Relaxed crystal structures

La2NiMnO6 (R32), relaxed in r2SCAN+U:
{"group": "R32", "cell": {"a": 5.516, "c": 26.542}, "sites": [["La", "3a", 0, 0, 0], ["La", "3b", 0, 0, 0.5], ["La", "6c", 0, 0, 0.2562], ["Ni", "6c", 0, 0, 0.376], ["Mn", "6c", 0, 0, 0.1256], ["O", "9d", 0.5634, 0, 0], ["O", "9e", 0.5597, 0, 0.5], ["O", "18f", 0.4514, 0.0143, 0.2471]]}

La2NiMnO6 (P21/m), relaxed in r2SCAN+U:
{"group": "P2_1/m", "cell": {"a": 5.498, "b": 7.687, "c": 5.546, "beta": 89.79}, "sites": [["La", "2e", 0.0185, 0.25, 1.0054], ["La", "2e", 0.5302, 0.25, 0.5105], ["Ni", "2c", 0, 0, 0.5], ["Mn", "2b", 0.5, 0, 0], ["O", "2e", 0.4962, 0.25, 0.0721], ["O", "2e", 0.981, 0.25, 0.4293], ["O", "4f", 0.2846, 0.0383, 0.74], ["O", "4f", 0.7643, 0.0344, 0.7866]]}

La2NiMnO6 (C2), relaxed in r2SCAN+U:
{"group": "C2", "cell": {"a": 9.389, "b": 5.531, "c": 9.524, "beta": 109.53}, "sites": [["La", "2a", 0, 0, 0], ["La", "2b", 0, 0.4976, 0.5], ["La", "4c", 0.2442, 0.5052, 0.2313], ["Ni", "4c", 0.3765, 0.0031, 0.1283], ["Mn", "4c", 0.1261, 0.0019, 0.3776], ["O", "2b", 0, 0.9316, 0.5], ["O", "4c", 0.2574, 0.723, 0.4678], ["O", "4c", 0.2505, 0.0654, 0.264], ["O", "4c", -0.0017, 0.2553, 0.2835], ["O", "4c", 0.0136, 0.781, 0.2339], ["O", "2a", 0, 0.4305, 0], ["O", "4c", 0.2665, 0.2495, 0.9792]]}

La2NiMnO6 (P-62c), relaxed in r2SCAN+U:
{"group": "P-62c", "cell": {"a": 5.533, "c": 18.085}, "sites": [["La", "2a", 0, 0, 0], ["La", "4f", "1/3", "2/3", 0.1128], ["La", "2d", "2/3", "1/3", 0.25], ["Ni", "4f", "2/3", "1/3", 0.0628], ["Mn", "4e", 0, 0, 0.1814], ["O", "6g", 0.5677, 0, 0], ["O", "12i", 0.3209, 0.0972, 0.1269], ["O", "6h", 0.2119, 0.3053, 0.25]]}

La2NiMnO6 (C2), relaxed in r2SCAN+U:
{"group": "C2", "cell": {"a": 9.537, "b": 5.536, "c": 18.173, "beta": 90.37}, "sites": [["La", "2a", 0, 0, 0], ["La", "2b", 0, 0.0554, 0.5], ["La", "4c", 0.1638, 0.5672, 0.3862], ["La", "4c", 0.1653, 0.4927, 0.1124], ["La", "4c", 0.1711, 0.5317, 0.7508], ["Ni", "4c", 0.1668, 0.4962, 0.937], ["Ni", "4c", 0.1674, 0.5602, 0.5629], ["Mn", "4c", 0.0012, 0.058, 0.6817], ["Mn", "4c", 0.0019, 0.0019, 0.8184], ["O", "2a", 0, 0.4466, 0], ["O", "2b", 0, 0.4818, 0.5], ["O", "4c", 0.0483, 0.2807, 0.2393], ["O", "4c", 0.0529, 0.7116, 0.8647], ["O", "4c", 0.0525, 0.8181, 0.6162], ["O", "4c", 0.1001, 0.8257, 0.2602], ["O", "4c", 0.1079, 0.1871, 0.8825], ["O", "4c", 0.1112, 0.2964, 0.6374], ["O", "4c", 0.1552, 0.9756, 0.7497], ["O", "4c", 0.1592, 0.136, 0.372], ["O", "4c", 0.1616, 0.0398, 0.1275], ["O", "4c", 0.2187, 0.7899, 0.9949], ["O", "4c", 0.2188, 0.8196, 0.4916]]}

La2NiMnO6 (Cc), relaxed in r2SCAN+U:
{"group": "Cc", "cell": {"a": 5.506, "b": 9.587, "c": 18.177, "beta": 90.32}, "sites": [["La", "4a", 0, 0.016, 0], ["La", "4a", 0.4982, 0.1901, 0.1123], ["La", "4a", 0.496, 0.1468, 0.3861], ["La", "4a", -0.0043, 0.3366, 0.2496], ["Ni", "4a", -0.0005, 0.3522, 0.0621], ["Ni", "4a", -0.0013, 0.315, 0.4362], ["Mn", "4a", -0.0036, 0.0173, 0.181], ["Mn", "4a", -0.0018, 0.9847, 0.3176], ["O", "4a", 0.4409, 0.0085, 0.9913], ["O", "4a", 0.7833, 0.2292, 0.0015], ["O", "4a", 0.2847, 0.2895, 0.0048], ["O", "4a", 0.0528, 0.191, 0.1367], ["O", "4a", 0.2069, 0.922, 0.1194], ["O", "4a", 0.7297, 0.9788, 0.1218], ["O", "4a", 0.0514, 0.1275, 0.3841], ["O", "4a", 0.2101, 0.8635, 0.3669], ["O", "4a", 0.7215, 0.9187, 0.365], ["O", "4a", 0.2554, 0.0517, 0.255], ["O", "4a", 0.7966, 0.1032, 0.256], ["O", "4a", 0.9486, 0.8499, 0.2373]]}

La2NiMnO6 (R-3), relaxed in r2SCAN+U:
{"group": "R-3", "cell": {"a": 5.527, "c": 41.563}, "sites": [["La", "6c", "1/3", "2/3", 0.022], ["La", "6c", 0, 0, 0.074], ["La", "6c", "2/3", "1/3", 0.1347], ["Ni", "3a", 0, 0, 0], ["Ni", "6c", "2/3", "1/3", 0.0555], ["Mn", "6c", "1/3", "2/3", 0.1073], ["Mn", "3b", 0, 0, 0.5], ["O", "18f", 0.3332, 0.2379, 0.0286], ["O", "18f", 0.5569, 0.5634, 0.0851], ["O", "18f", 0.6383, 0.8771, 0.1388]]}

La2NiMnO6 (P-1), relaxed in r2SCAN+U:
{"group": "P-1", "cell": {"a": 5.548, "b": 5.52, "c": 14.363, "alpha": 92.63, "beta": 75.88, "gamma": 120.42}, "sites": [["La", "2i", 0.2879, 0.6493, 0.066], ["La", "2i", 0.8293, 0.9446, 0.2219], ["La", "2i", 0.3771, 0.2044, 0.4085], ["Ni", "1a", 0, 0, 0], ["Ni", "2i", 0.5368, 0.294, 0.1675], ["Mn", "2i", 0.0915, 0.5846, 0.3215], ["Mn", "1g", 0, 0.5, 0.5], ["O", "2i", 0.2831, 0.2088, 0.0797], ["O", "2i", 0.7067, 0.0782, 0.0929], ["O", "2i", 0.847, 0.6457, 0.0861], ["O", "2i", 0.3423, 0.5164, 0.2337], ["O", "2i", 0.2296, 0.9407, 0.2646], ["O", "2i", 0.7833, 0.3932, 0.2658], ["O", "2i", 0.3522, 0.7452, 0.4068], ["O", "2i", 0.8298, 0.6413, 0.4368], ["O", "2i", 0.9429, 0.2392, 0.4061]]}

La2NiMnO6 (P-1), relaxed in PBE0:
{"group": "P-1", "cell": {"a": 5.541, "b": 5.526, "c": 14.322, "alpha": 92.91, "beta": 75.97, "gamma": 120.42}, "sites": [["La", "2i", 0.2894, 0.651, 0.0649], ["La", "2i", 0.8341, 0.9509, 0.2201], ["La", "2i", 0.3803, 0.2095, 0.4072], ["Ni", "1a", 0, 0, 0], ["Ni", "2i", 0.5385, 0.2974, 0.1675], ["Mn", "2i", 0.0949, 0.5892, 0.3216], ["Mn", "1g", 0, 0.5, 0.5], ["O", "2i", 0.2799, 0.2145, 0.081], ["O", "2i", 0.702, 0.077, 0.0913], ["O", "2i", 0.8496, 0.6477, 0.0862], ["O", "2i", 0.3496, 0.5283, 0.2351], ["O", "2i", 0.2264, 0.9414, 0.2659], ["O", "2i", 0.7897, 0.3931, 0.2655], ["O", "2i", 0.3474, 0.7522, 0.4087], ["O", "2i", 0.8262, 0.636, 0.4376], ["O", "2i", 0.9549, 0.2493, 0.4038]]}

La2NiMnO6 (P321), relaxed in r2SCAN+U:
{"group": "P321", "cell": {"a": 5.504, "c": 9.144}, "sites": [["La", "1a", 0, 0, 0], ["La", "1b", 0, 0, 0.5], ["La", "2d", "1/3", "2/3", 0.238], ["Ni", "2d", "2/3", "1/3", 0.1139], ["Mn", "2d", "2/3", "1/3", 0.3848], ["O", "3e", 0.5799, 0, 0], ["O", "3f", 0.5585, 0, 0.5], ["O", "6g", 0.7689, 0.6523, 0.2686]]}
